Relaxed point defects in ZnCdSeS (Pmc21)

Each is one defect in a periodic cell, named by the atoms that it adds and removes. Nearby atoms may have rearranged, and its site needn't be the most stable one. Unless it was free, the lattice is the bulk crystal's, which may come from another functional.

One S vacancy (Cd16S15Se16Zn16, charge +2), relaxed in r2SCAN+rVV10:
63
Lattice="-8.1 0 6.6284 8.1 0 6.6284 0 14.113 0" pbc="T T T"
Cd -0.03 9.523 0.101
Se 0.027 2.113 2.433
Se -2.056 12.903 2.449
Se 2.022 12.895 2.468
S -0.063 9.624 2.63
S -1.983 5.968 2.683
Zn -2.026 1.044 3.319
Zn -4.067 11.824 3.336
Zn -0.037 11.856 3.313
Zn 2.03 1.038 3.376
Cd -4.029 4.623 3.385
Cd -2.036 8.361 3.539
Cd -0.431 4.315 3.618
Cd 2.028 8.923 3.677
Se -6.08 1.194 5.77
Se -2.001 1.199 5.769
Se 2.024 1.2 5.801
Se 6.06 1.196 5.764
Se 0.004 11.929 5.764
Se 4.046 11.927 5.773
Se -4.052 11.951 5.783
S -3.989 4.494 5.956
S 0.017 4.504 6.033
S 4.034 4.513 6.032
S -2.003 8.195 6.032
S 2.024 8.194 6.019
S 6.057 8.195 6.032
S -6.075 8.217 6.051
Cd -6.077 5.773 6.156
Zn -4.048 2.258 6.578
Zn -6.076 13.024 6.646
Zn -2.019 13.018 6.626
Zn 2.026 13.015 6.637
Zn 6.066 13.018 6.628
Zn 0.008 2.254 6.685
Zn 4.048 2.262 6.666
Cd -4.018 9.522 6.726
Cd -2.014 5.815 6.797
Cd 2.023 5.806 6.812
Cd 6.071 5.815 6.796
Cd -0.007 9.521 6.811
Cd 4.059 9.518 6.81
Se -4.072 2.111 9.042
Se -0.007 2.175 9.122
Se 4.062 2.174 9.104
Se -2.001 12.896 9.078
Se 2.026 12.909 9.089
S -2.071 5.968 9.313
S 2.027 5.958 9.349
S -3.985 9.631 9.255
S -0.007 9.6 9.322
S 4.059 9.601 9.319
Zn -2.02 1.039 9.941
Zn 2.027 1.074 9.948
Zn -4.025 11.862 9.947
Cd -0.02 4.629 10.014
Zn 0.018 11.821 9.97
Cd 2.027 8.391 10.127
Cd -3.618 4.309 10.247
Cd -2.015 8.362 10.168
Se 0.001 11.951 12.411
S -0.06 4.486 12.584
Zn -0.006 2.252 13.225

One S vacancy (Cd16S15Se16Zn16, charge -2), relaxed in r2SCAN+rVV10:
63
Lattice="-8.1 0 6.6284 8.1 0 6.6284 0 14.113 0" pbc="T T T"
Zn 0.024 2.387 0.05
Cd 0.012 9.485 0.154
Se 2.024 12.885 2.45
Se -0.027 2.161 2.491
Se -2.049 12.929 2.454
S -0.003 9.593 2.683
S -1.76 5.775 2.82
Cd 2.023 7.887 2.92
Zn -2.047 1.115 3.338
Zn 2.034 1.092 3.274
Zn -0.025 11.802 3.309
Cd -2.002 8.22 3.416
Cd 0.665 4.634 3.497
Cd 3.393 4.632 3.502
Cd -3.973 4.738 3.581
S 2.023 8.081 5.652
Se -4.045 11.93 5.736
Se -6.075 1.217 5.794
Se -2.028 1.25 5.81
Se 2.024 1.235 5.783
Se 6.088 1.253 5.802
Se 0 11.926 5.772
Se 4.048 11.92 5.777
S -6.076 8.273 5.877
S -0.065 4.584 6.042
S -2.061 8.153 5.972
S 6.114 8.152 5.971
S -4.237 4.636 6.119
S 4.119 4.582 6.05
Cd 0.064 9.383 6.585
Cd 3.987 9.378 6.581
Zn -6.08 13.025 6.608
Zn -2.035 13.047 6.618
Zn 2.029 13.045 6.621
Zn 6.073 13.052 6.615
Zn -4.068 2.39 6.672
Zn 0.007 2.378 6.668
Zn 4.047 2.375 6.671
Cd 2.025 5.798 6.805
Cd -4.062 9.484 6.778
Cd -2.113 5.76 6.912
Cd 6.169 5.76 6.914
Cd -6.073 6.081 7.479
Se -4.014 2.166 9.106
Se 0.017 2.26 9.149
Se 4.039 2.262 9.144
S 4.084 9.536 9.144
Se -2.013 12.918 9.085
Se 2.026 12.909 9.091
S -0.034 9.54 9.151
S 2.027 5.924 9.327
S -4.049 9.587 9.306
S -2.29 5.774 9.446
Zn -0.01 11.741 9.895
Zn 4.058 11.739 9.885
Zn -4.038 11.792 9.939
Zn -1.999 1.109 9.953
Zn 2.03 1.111 9.962
Cd -2.048 8.219 10.044
Cd 2.026 8.368 10.035
Cd -0.075 4.739 10.207
Se -0.015 11.929 12.365
S 0.189 4.632 12.743

One S vacancy (Cd16S15Se16Zn16, charge -1, atomic moments summing to 0.5 μB), relaxed in r2SCAN+rVV10:
63
Lattice="-8.1 0 6.6284 8.1 0 6.6284 0 14.113 0" pbc="T T T"
Zn 0.023 2.375 0.052
Cd -0.001 9.483 0.144
Se 2.026 12.891 2.45
Se -0.001 2.208 2.501
Se -2.012 12.924 2.464
S 0.019 9.543 2.675
S -1.818 5.805 2.754
Cd 2.028 7.906 3.069
Zn -2.035 1.125 3.328
Zn 2.023 1.082 3.299
Zn 0.011 11.764 3.319
Zn 4.044 11.778 3.318
Cd 0.559 4.735 3.364
Cd 3.495 4.733 3.367
Cd -2.025 8.247 3.417
Cd -3.983 4.705 3.588
S 2.024 8.087 5.719
Se -6.075 1.225 5.786
Se -2.032 1.247 5.802
Se 2.02 1.216 5.788
Se 6.089 1.249 5.802
Se -4.048 11.923 5.75
Se -0.001 11.915 5.78
Se 4.047 11.913 5.784
S 0.006 4.576 5.923
S 4.046 4.577 5.927
S -6.076 8.162 6.022
S -2.041 8.159 5.967
S 6.095 8.159 5.967
S -4.198 4.633 6.129
Zn 0.009 2.375 6.638
Zn 4.036 2.373 6.634
Cd 0.058 9.4 6.641
Cd 3.993 9.397 6.64
Zn -6.081 13.029 6.607
Zn -2.033 13.043 6.623
Zn 2.025 13.03 6.631
Zn 6.073 13.044 6.622
Zn -4.066 2.376 6.675
Cd -2.036 5.755 6.838
Cd 6.091 5.755 6.839
Cd -4.047 9.48 6.772
Cd 2.025 5.802 6.851
Cd -6.075 5.953 7.481
Se -4.052 2.207 9.12
Se 0 2.266 9.122
Se 4.047 2.266 9.113
Se -2.031 12.922 9.092
Se 2.034 12.925 9.098
S 0.005 9.542 9.208
S 4.045 9.547 9.205
S -4.069 9.554 9.302
S -2.232 5.806 9.381
S 2.028 5.913 9.357
Zn 2.023 1.131 9.947
Zn -0.005 11.769 9.896
Zn 4.069 11.773 9.902
Zn -2.018 1.123 9.955
Cd -2.03 8.248 10.045
Cd 2.027 8.328 10.146
Cd -0.065 4.709 10.214
Se -0.011 11.923 12.368
S 0.151 4.632 12.754

One Se vacancy (Cd16S16Se15Zn16, charge +2), relaxed in r2SCAN+rVV10:
63
Lattice="-8.1 0 6.6284 8.1 0 6.6284 0 14.113 0" pbc="T T T"
Cd 0.001 9.47 0.154
Se -1.998 12.89 2.449
Se 2.002 12.891 2.449
S -2.084 5.95 2.634
S 2.089 5.95 2.634
S 0.002 9.592 2.675
Zn -4.054 11.786 3.32
Zn 4.057 11.786 3.321
Zn 0.003 11.781 3.388
Zn -2.521 0.805 3.533
Zn 2.517 0.806 3.536
Cd -4.059 4.668 3.519
Cd 4.065 4.668 3.518
Cd -2.06 8.373 3.452
Cd 2.065 8.373 3.451
Cd 0.003 5.221 3.667
Se -6.042 1.164 5.776
Se -2.034 1.177 5.83
Se 2.031 1.179 5.833
Se 6.04 1.163 5.777
Se -4.031 11.918 5.775
Se 0 11.913 5.804
Se 4.031 11.918 5.776
S -4.028 4.515 6.016
S 0.002 4.532 6.026
S 4.031 4.515 6.016
S -6.077 8.202 5.995
S -2.012 8.169 5.962
S 2.014 8.17 5.962
S 6.078 8.202 5.995
Zn -4.059 2.317 6.65
Zn -0.003 2.31 6.622
Zn -6.07 12.966 6.608
Zn 6.071 12.965 6.609
Zn 4.057 2.318 6.651
Cd -6.048 5.816 6.739
Cd 6.051 5.816 6.738
Cd -4.029 9.459 6.74
Cd 4.032 9.46 6.741
Zn -2.015 12.967 6.68
Zn 2.015 12.967 6.68
Cd -2.04 5.82 6.843
Cd 2.043 5.821 6.843
Cd 0.001 9.455 6.759
Se -4.03 2.241 9.097
Se -0.002 2.221 9.094
Se 4.026 2.243 9.098
Se -2.026 12.91 9.122
Se 2.028 12.909 9.121
S -2.038 5.948 9.342
S 2.044 5.947 9.342
S -4.019 9.601 9.259
S 0.002 9.597 9.276
S 4.024 9.6 9.259
Zn -2.012 1.087 9.917
Zn 2.007 1.086 9.916
Zn 0.002 11.792 9.964
Cd 0.003 4.697 10.059
Cd -2.007 8.354 10.115
Cd 2.011 8.354 10.115
Se 0.001 11.91 12.412
Zn -0.001 2.312 12.646
S 0.002 4.546 12.623

One Se vacancy (Cd16S16Se15Zn16, charge -2), relaxed in r2SCAN+rVV10:
63
Lattice="-8.1 0 6.6284 8.1 0 6.6284 0 14.113 0" pbc="T T T"
Cd -0.002 9.493 0.143
Zn -0.427 2.277 0.693
Se -2.031 12.973 2.464
Se 1.973 13.171 2.517
Zn -1.727 1.416 2.63
S 1.993 5.925 2.733
S 0.003 9.633 2.677
S -1.753 5.736 2.772
Zn 1.942 1.61 3.316
Cd 0.457 3.74 3.277
Zn -4.023 11.814 3.34
Zn 0.019 11.89 3.294
Zn 3.971 11.938 3.291
Cd -3.941 4.673 3.401
Cd 4.071 4.668 3.413
Cd -1.955 8.164 3.431
Cd 2.033 8.321 3.456
Se -1.982 1.262 5.548
Se 5.969 1.177 5.745
Se 1.975 1.181 5.826
Se -0.014 11.924 5.779
Se 4.016 11.895 5.778
Se -4.074 11.955 5.808
Se -6.226 1.313 5.948
S -0.018 4.483 5.856
S -4.068 4.549 5.951
S 4.062 4.531 5.973
S -6.093 8.155 5.999
S -2.042 8.168 5.987
S 2.014 8.159 6.005
S 6.074 8.16 6.012
Zn -4.012 2.276 6.532
Zn -2.026 13.148 6.544
Zn 6.035 13.021 6.637
Zn -0.058 2.312 6.663
Zn 3.962 2.299 6.673
Cd -4.062 9.486 6.75
Cd -0.016 9.476 6.746
Zn 2.011 13.031 6.672
Zn -6.093 13.117 6.676
Cd -1.987 5.729 6.768
Cd 1.961 5.71 6.764
Cd 4.036 9.46 6.783
Cd -6.109 5.733 6.86
Cd 6.088 5.756 6.901
Se -3.916 2.237 9.011
Se -2.031 12.92 9.042
Se 0.004 2.178 9.128
Se 3.976 2.199 9.128
Se 2.031 12.932 9.149
S -1.942 5.938 9.32
S 2.021 5.886 9.317
S 0.006 9.59 9.293
S 4.104 9.555 9.324
S -4.059 9.675 9.289
Zn -2.021 1.083 9.951
Zn -0.012 11.821 9.953
Zn 1.995 1.123 10.113
Cd -2.049 8.341 10.104
Cd 2.038 8.294 10.091
Cd 0.018 4.569 10.231
Se -0.007 11.938 12.414
S -0.032 4.377 12.768

One Se vacancy (Cd16S16Se15Zn16, charge +1, atomic moments summing to 0.4 μB), relaxed in r2SCAN+rVV10:
63
Lattice="-8.1 0 6.6284 8.1 0 6.6284 0 14.113 0" pbc="T T T"
Cd 0 9.465 0.151
Se -1.996 12.953 2.479
Se 1.997 12.953 2.478
S -1.921 5.866 2.705
S 1.922 5.866 2.705
S 0 9.622 2.671
Cd 0.001 4.202 3.276
Zn -4.03 11.798 3.335
Zn 4.031 11.798 3.335
Zn 0 11.811 3.385
Zn -2.356 0.968 3.495
Zn 2.362 0.967 3.494
Cd -4.023 4.74 3.462
Cd 4.026 4.741 3.461
Cd -1.997 8.285 3.456
Cd 1.997 8.286 3.457
Se -6.055 1.196 5.81
Se -2.013 1.204 5.849
Se 2.016 1.204 5.848
Se 6.058 1.197 5.81
Se -4.039 11.931 5.797
Se 0.001 11.925 5.817
Se 4.04 11.932 5.797
S 0.001 4.519 5.868
S -4.046 4.532 5.98
S 4.047 4.532 5.98
S -6.076 8.198 5.985
S -2.028 8.193 5.978
S 2.028 8.193 5.978
S 6.075 8.198 5.985
Zn -6.073 12.998 6.637
Zn 6.075 12.998 6.637
Zn -4.045 2.34 6.655
Zn 4.049 2.34 6.655
Zn 0.002 2.387 6.663
Cd -1.988 5.79 6.747
Cd 1.989 5.79 6.747
Zn -2.019 12.998 6.684
Zn 2.021 12.998 6.685
Cd -6.03 5.824 6.831
Cd 6.031 5.824 6.831
Cd -4.046 9.469 6.766
Cd 0 9.456 6.761
Cd 4.046 9.469 6.765
Se 0.001 2.224 9.125
Se -4.016 2.264 9.109
Se 4.02 2.263 9.11
Se -2.036 12.914 9.135
Se 2.036 12.914 9.135
S -2.031 5.958 9.273
S 2.033 5.957 9.273
S -4.079 9.596 9.291
S 0 9.608 9.288
S 4.079 9.596 9.291
Zn -2.013 1.094 9.949
Zn 2.016 1.094 9.948
Zn 0 11.804 9.977
Cd 0.001 4.719 10.071
Cd -2.031 8.353 10.094
Cd 2.031 8.353 10.094
Se 0.001 11.923 12.432
S 0 4.598 12.618
Zn 0.002 2.371 12.818

One Se vacancy (Cd16S16Se15Zn16, charge -1, atomic moments summing to 0.5 μB), relaxed in r2SCAN+rVV10:
63
Lattice="-8.1 0 6.6284 8.1 0 6.6284 0 14.113 0" pbc="T T T"
Cd -0.002 9.488 0.13
Zn -0.265 2.307 0.586
Se -1.991 13.022 2.476
Se 1.987 13.112 2.518
S 1.911 5.797 2.743
S 0.006 9.624 2.668
Zn -1.733 1.417 2.831
S -1.785 5.736 2.763
Cd 0.214 3.699 3.173
Zn 1.983 1.419 3.32
Zn -4.013 11.854 3.349
Zn 0.017 11.863 3.326
Zn 4 11.88 3.301
Cd -3.982 4.694 3.406
Cd 4.071 4.693 3.417
Cd -1.966 8.183 3.428
Cd 1.994 8.235 3.441
Se -1.999 1.258 5.594
Se 1.974 1.211 5.805
Se 6.022 1.215 5.844
S -0.002 4.445 5.776
Se -0.001 11.926 5.795
Se 4.027 11.915 5.783
Se -4.063 11.965 5.817
Se -6.22 1.309 5.966
S -4.064 4.549 5.955
S 4.066 4.534 5.969
S -6.085 8.164 5.987
S -2.037 8.17 5.976
S 2.015 8.158 5.987
S 6.072 8.172 5.991
Zn -4.025 2.303 6.574
Zn 6.052 13.015 6.645
Zn -2.011 13.124 6.571
Zn -0.067 2.321 6.674
Zn 3.969 2.322 6.683
Cd -1.957 5.726 6.717
Cd 1.953 5.71 6.727
Cd -4.057 9.485 6.75
Cd -0.01 9.468 6.747
Zn 2.018 13.042 6.66
Zn -6.09 13.099 6.674
Cd 4.035 9.463 6.771
Cd -6.086 5.763 6.86
Cd 6.075 5.786 6.891
Se -3.958 2.233 9.061
Se 0.004 2.202 9.134
Se 4.004 2.207 9.136
Se -2.035 12.95 9.075
Se 2.036 12.956 9.143
S -1.955 5.932 9.273
S 2.008 5.905 9.282
S -4.094 9.623 9.291
S 0.006 9.604 9.289
S 4.11 9.599 9.313
Zn -0.008 11.831 9.95
Zn -2.006 1.111 10.01
Zn 1.993 1.128 10.108
Cd -2.045 8.339 10.08
Cd 2.048 8.318 10.076
Cd 0.014 4.611 10.216
Se 0 11.942 12.412
S -0.025 4.428 12.751

One Cd vacancy (Cd15S16Se16Zn16, charge -1, atomic moments summing to 0.7 μB), relaxed in r2SCAN+rVV10:
63
Lattice="-8.1 0 6.6284 8.1 0 6.6284 0 14.113 0" pbc="T T T"
Zn -0.001 2.346 0.098
Cd 0.001 9.45 0.158
Se -0.001 2.37 2.536
Se -2.016 12.949 2.495
Se 2.017 12.948 2.495
S 0.001 9.587 2.685
S -1.813 5.82 2.77
S 1.814 5.82 2.77
Zn -1.953 1.175 3.3
Zn 1.952 1.175 3.3
Zn -4.033 11.807 3.338
Zn 0 11.798 3.337
Zn 4.034 11.808 3.338
Cd -3.939 4.718 3.429
Cd 3.94 4.719 3.429
Cd -2.017 8.201 3.423
Cd 2.019 8.202 3.422
Se -6.092 1.213 5.816
Se -2.018 1.203 5.795
Se 2.017 1.203 5.794
Se 6.091 1.212 5.817
S 0 4.493 5.758
Se -4.053 11.918 5.808
Se 0 11.916 5.801
Se 4.052 11.918 5.807
S -4.085 4.536 5.975
S 4.085 4.536 5.975
S -6.082 8.153 5.987
S -2.035 8.17 5.98
S 2.036 8.17 5.98
S 6.083 8.153 5.987
Zn 4.037 2.324 6.649
Zn -0.001 2.401 6.622
Zn -4.039 2.325 6.65
Cd -1.95 5.716 6.701
Cd 1.951 5.716 6.701
Cd 0.001 9.443 6.739
Zn -6.08 13.03 6.654
Zn -2.022 13.034 6.651
Zn 2.022 13.034 6.651
Zn 6.08 13.029 6.655
Cd -4.054 9.446 6.766
Cd 4.056 9.446 6.767
Cd -6.096 5.763 6.932
Cd 6.097 5.764 6.931
Se -4.051 2.217 9.113
Se 0 2.204 9.104
Se 4.051 2.217 9.112
Se -2.032 12.923 9.126
Se 2.032 12.923 9.126
S -2.05 5.908 9.247
S 2.051 5.908 9.247
S -4.069 9.588 9.301
S 0.001 9.587 9.285
S 4.07 9.588 9.301
Zn -2.032 1.127 9.967
Zn 2.033 1.127 9.967
Zn 0 11.801 9.968
Cd 0.001 4.673 10.071
Cd -2.031 8.295 10.085
Cd 2.032 8.295 10.086
Se 0 11.91 12.427
S 0 4.532 12.575

One Zn vacancy (Cd16S16Se16Zn15, charge -2), relaxed in r2SCAN+rVV10:
63
Lattice="-8.1 0 6.6284 8.1 0 6.6284 0 14.113 0" pbc="T T T"
Zn -0.033 2.29 0.121
Cd 0.002 9.505 0.144
Se 0.105 2.094 2.507
Se -2.027 12.92 2.464
Se 2.034 13.037 2.505
S -2.013 5.922 2.692
S 2.027 5.901 2.714
S 0 9.601 2.676
Zn -1.953 1.156 3.284
Zn -4.043 11.84 3.326
Zn 0.087 11.872 3.269
Zn 3.973 11.87 3.282
Cd -0.007 4.497 3.403
Cd 4.058 4.495 3.406
Cd -4.046 4.612 3.446
Cd -2.02 8.323 3.475
Cd 2.026 8.309 3.46
Se 2.025 1.214 5.679
Se -6.08 1.211 5.808
Se -2.011 1.216 5.78
Se 6.063 1.222 5.782
Se -4.059 11.935 5.786
Se 0.01 11.939 5.766
Se 4.036 11.934 5.78
S -4.056 4.518 5.978
S -0.01 4.503 5.967
S 4.059 4.503 5.972
S -6.077 8.179 6.001
S -2.025 8.185 6.007
S 2.023 8.186 5.998
S 6.079 8.183 6.007
Zn 0.088 2.242 6.643
Zn 3.96 2.246 6.649
Zn -2.02 13.039 6.635
Zn 6.059 13.046 6.626
Zn 2.025 13.138 6.626
Zn -4.019 2.292 6.741
Cd 2.023 5.757 6.748
Zn -6.08 13.035 6.736
Cd -6.079 5.765 6.824
Cd -2.019 5.762 6.794
Cd 6.071 5.761 6.794
Cd -4.052 9.503 6.77
Cd 0.001 9.515 6.753
Cd 4.049 9.509 6.752
Se -4.158 2.096 9.124
Se 0.004 2.168 9.117
Se 4.045 2.176 9.113
Se -2.028 12.923 9.1
Se 2.023 12.913 9.1
S -2.039 5.92 9.321
S 2.025 5.923 9.29
S -4.048 9.603 9.302
S 0 9.596 9.297
S 4.05 9.6 9.292
Zn -2.102 1.159 9.921
Zn 2.028 1.089 10.003
Zn -0.013 11.834 9.959
Cd -0.005 4.608 10.069
Cd -2.031 8.322 10.105
Cd 2.027 8.319 10.1
Se 0.001 11.935 12.411
S 0.003 4.513 12.6

One interstitial S atom (Cd16S17Se16Zn16, charge -2), loosely relaxed in r2SCAN+rVV10:
65
Lattice="-8.1 0 6.6284 8.1 0 6.6284 0 14.113 0" pbc="T T T"
Zn 0.029 2.311 0.051
Se -0.087 2.137 2.493
S -2.122 5.94 2.485
Se -2.023 12.846 2.48
Se 1.996 13.039 2.458
S 0.1 9.587 2.55
S 1.619 5.68 2.962
Zn -2.063 1.007 3.341
Zn 2.017 1.212 3.312
Cd 2.193 8.223 3.256
Cd -1.949 8.319 3.316
Zn -4.048 11.723 3.326
Zn 0.056 11.774 3.293
Cd -4.048 4.637 3.417
Zn 4.051 12.096 3.397
Cd -0.41 4.498 3.603
Se 0.018 11.95 5.749
Se -6.07 1.157 5.796
Se -2.023 1.155 5.795
Se 2.013 1.247 5.784
Se 6.095 1.244 5.784
S -6.169 8.2 5.799
S -1.926 8.2 5.799
S 2.063 8.198 5.843
S 6.041 8.198 5.843
Se -4.048 11.823 5.786
Se 4.051 12.024 5.844
S -4.046 4.469 5.903
S 4.053 4.525 5.879
S -0.164 4.518 6.101
Zn -4.044 2.302 6.615
Zn 4.055 2.354 6.621
Cd 1.976 5.775 6.574
Cd 6.131 5.775 6.573
Cd 0.043 9.465 6.644
Cd 8.062 9.466 6.644
Zn -6.042 12.973 6.623
Zn -2.054 12.972 6.624
Zn -0.024 2.311 6.677
Cd 4.052 9.492 6.654
Zn 2.007 13.069 6.656
Zn 6.096 13.067 6.658
Cd -4.047 9.307 6.825
Cd -5.97 5.879 7.023
Cd -2.123 5.879 7.024
S -4.046 7.112 8.261
Se 0.09 2.134 9.12
Se 4.053 2.154 9.078
Se -4.049 2.293 9.083
S 2.125 5.939 9.114
Se 2.027 12.845 9.106
Se -1.993 13.038 9.087
S -0.097 9.586 9.178
S 4.051 9.554 9.191
S -4.049 9.985 9.363
S -1.617 5.68 9.591
Zn -2.015 1.211 9.94
Cd -4.049 4.873 9.925
Cd -2.189 8.223 9.885
Cd 1.952 8.317 9.945
Zn -0.052 11.775 9.92
Zn 2.069 1.006 9.97
Cd 0.412 4.495 10.231
Se -0.014 11.951 12.377
S 0.17 4.518 12.729

One interstitial S atom (Cd16S17Se16Zn16, charge -1, atomic moments summing to 0.7 μB), relaxed in r2SCAN+rVV10:
65
Lattice="-8.1 0 6.6284 8.1 0 6.6284 0 14.113 0" pbc="T T T"
Zn 0.024 2.313 0.029
Se 1.988 13.007 2.436
Se -0.072 2.108 2.47
Se -2.032 12.851 2.454
S -2.07 5.918 2.565
S 0.081 9.58 2.559
S 1.739 5.672 2.884
Zn -2.069 1.012 3.329
Zn 2.016 1.167 3.316
Cd 2.127 8.24 3.327
Cd -1.966 8.32 3.333
Zn 0.033 11.778 3.283
Zn 4.052 12.095 3.33
Cd -4.047 4.647 3.444
Cd 4.053 4.743 3.405
Cd -0.289 4.463 3.573
Se 0.025 11.952 5.735
Se -6.063 1.184 5.78
Se -2.031 1.183 5.78
Se 2.017 1.238 5.779
Se 6.088 1.239 5.778
S -6.143 8.228 5.826
S -1.953 8.228 5.826
Se -4.048 11.889 5.76
Se 4.052 11.992 5.778
S 2.052 8.178 5.881
S 6.053 8.178 5.881
S -4.048 4.51 5.957
S 4.052 4.513 5.954
S -0.131 4.528 6.073
Zn -4.046 2.314 6.635
Zn 4.053 2.318 6.647
Zn -6.067 13.002 6.604
Zn -2.028 13.001 6.604
Zn 2.027 13.058 6.629
Zn 6.076 13.059 6.629
Zn -0.02 2.312 6.656
Cd 1.982 5.768 6.662
Cd 6.122 5.768 6.662
Cd 0.041 9.482 6.653
Cd 4.053 9.487 6.651
Cd 8.064 9.483 6.654
Cd -4.048 9.425 6.759
Cd -5.985 5.899 6.959
Cd -2.111 5.899 6.96
S -4.049 7.276 8.314
Se 0.076 2.108 9.098
Se -4.049 2.238 9.092
Se 4.052 2.171 9.098
Se 2.037 12.85 9.082
Se -1.984 13.008 9.064
S 2.076 5.918 9.193
S 4.052 9.548 9.186
S -0.078 9.58 9.186
S -4.048 9.931 9.347
S -1.733 5.671 9.512
Zn -2.014 1.168 9.945
Zn 4.053 11.728 9.925
Zn -0.03 11.777 9.909
Zn 2.074 1.012 9.957
Cd -2.123 8.238 9.955
Cd 1.97 8.321 9.96
Cd 0.295 4.463 10.2
Se -0.021 11.953 12.362
S 0.135 4.527 12.701

One interstitial Se atom (Cd16S16Se17Zn16, charge -2), loosely relaxed in r2SCAN+rVV10:
65
Lattice="-8.1 0 6.6284 8.1 0 6.6284 0 14.113 0" pbc="T T T"
Cd -0.003 9.47 0.032
Zn 0.033 2.303 0.08
Se -0.072 2.139 2.519
S -2.118 5.945 2.49
Se -2.019 12.859 2.5
Se 1.993 13.059 2.468
S 0.106 9.605 2.564
S 1.612 5.688 2.993
Zn 2.034 1.221 3.341
Cd 4.055 4.86 3.348
Cd -1.935 8.32 3.321
Cd 2.184 8.272 3.308
Zn -4.041 11.729 3.335
Zn 0.059 11.791 3.304
Zn -2.053 1.018 3.363
Cd -4.03 4.645 3.448
Zn 4.054 12.145 3.418
Cd -0.41 4.504 3.617
Se -6.058 1.171 5.82
Se -2.014 1.169 5.816
Se 2.022 1.247 5.808
Se 6.1 1.25 5.805
S -6.151 8.202 5.803
S -1.909 8.191 5.797
Se -4.039 11.857 5.797
Se 0.029 11.956 5.764
S -4.027 4.478 5.931
S 4.065 4.513 5.913
S 2.08 8.209 5.879
S 6.058 8.213 5.882
Se 4.058 12.043 5.868
S -0.122 4.502 6.114
Zn -4.033 2.318 6.643
Cd 2.001 5.783 6.599
Cd 6.141 5.781 6.578
Cd 0.041 9.468 6.649
Zn -6.048 12.985 6.633
Zn -2.034 12.988 6.639
Zn -0.009 2.299 6.71
Zn 4.06 2.341 6.656
Cd 4.068 9.516 6.675
Zn 2.01 13.077 6.681
Zn 6.104 13.078 6.68
Cd -4.024 9.37 6.811
Cd -6.002 5.856 7.033
Cd -2.049 5.846 7.052
Se -4.027 7.136 8.298
Se 0.097 2.13 9.148
Se 4.059 2.158 9.109
Se -4.044 2.306 9.107
S 2.148 5.947 9.135
Se 2.036 12.856 9.128
Se -1.98 13.063 9.102
S -0.08 9.605 9.185
S 4.064 9.562 9.211
S -4.035 10.041 9.391
S -1.589 5.675 9.643
Cd -2.149 8.265 9.942
Zn -0.047 11.79 9.931
Zn 2.076 1.013 9.996
Zn -2.017 1.229 9.964
Cd 1.959 8.326 9.953
Cd 0.443 4.49 10.245
Se -0.014 11.955 12.391
S 0.167 4.503 12.744

One interstitial Se atom (Cd16S16Se17Zn16, charge -1, atomic moments summing to 0.7 μB), loosely relaxed in r2SCAN+rVV10:
65
Lattice="-8.1 0 6.6284 8.1 0 6.6284 0 14.113 0" pbc="T T T"
Cd -0.002 9.492 0.048
Zn 0.033 2.313 0.053
Se -0.07 2.112 2.49
Se -2.02 12.856 2.475
Se 1.984 13.034 2.453
S -2.081 5.931 2.577
S 0.092 9.595 2.579
S 1.71 5.662 2.923
Zn 2.024 1.189 3.331
Cd -1.951 8.33 3.347
Zn -4.034 11.733 3.304
Zn 0.046 11.79 3.303
Zn -2.059 1.012 3.351
Cd 4.047 4.735 3.433
Cd 2.118 8.261 3.376
Zn 4.046 12.144 3.363
Cd -4.046 4.649 3.463
Cd -0.317 4.462 3.585
Se -6.054 1.199 5.797
Se -2.018 1.197 5.798
Se 2.029 1.247 5.79
Se 6.102 1.243 5.793
S -1.941 8.232 5.835
Se -4.041 11.923 5.765
Se 0.027 11.959 5.755
Se 4.063 12.019 5.812
S -6.108 8.228 5.866
S 2.064 8.192 5.916
S 6.072 8.195 5.92
S -4.033 4.516 5.973
S 4.063 4.52 5.976
S -0.093 4.516 6.085
Zn -4.034 2.324 6.648
Zn -6.061 13.021 6.627
Zn -2.02 13.019 6.621
Zn 2.025 13.073 6.647
Zn -0.004 2.306 6.68
Zn 4.064 2.322 6.658
Cd 2.002 5.781 6.683
Cd 6.13 5.779 6.676
Cd 0.04 9.488 6.674
Cd 4.065 9.512 6.668
Zn 6.1 13.068 6.655
Cd -4.02 9.488 6.772
Cd -6.003 5.867 6.991
Cd -2.045 5.87 6.958
Se -3.989 7.268 8.379
Se 0.088 2.103 9.115
Se -4.038 2.245 9.105
Se 4.061 2.17 9.112
Se 2.045 12.853 9.098
Se -1.982 13.022 9.078
S 2.083 5.931 9.214
S -0.047 9.599 9.21
S 4.064 9.554 9.204
S -4.049 9.991 9.375
S -1.709 5.652 9.543
Zn -0.032 11.798 9.927
Zn 2.08 1.01 9.976
Zn -2.005 1.178 9.958
Cd -2.074 8.286 10.012
Cd 1.991 8.33 10.001
Cd 0.325 4.45 10.213
Se -0.003 11.96 12.38
S 0.132 4.524 12.712
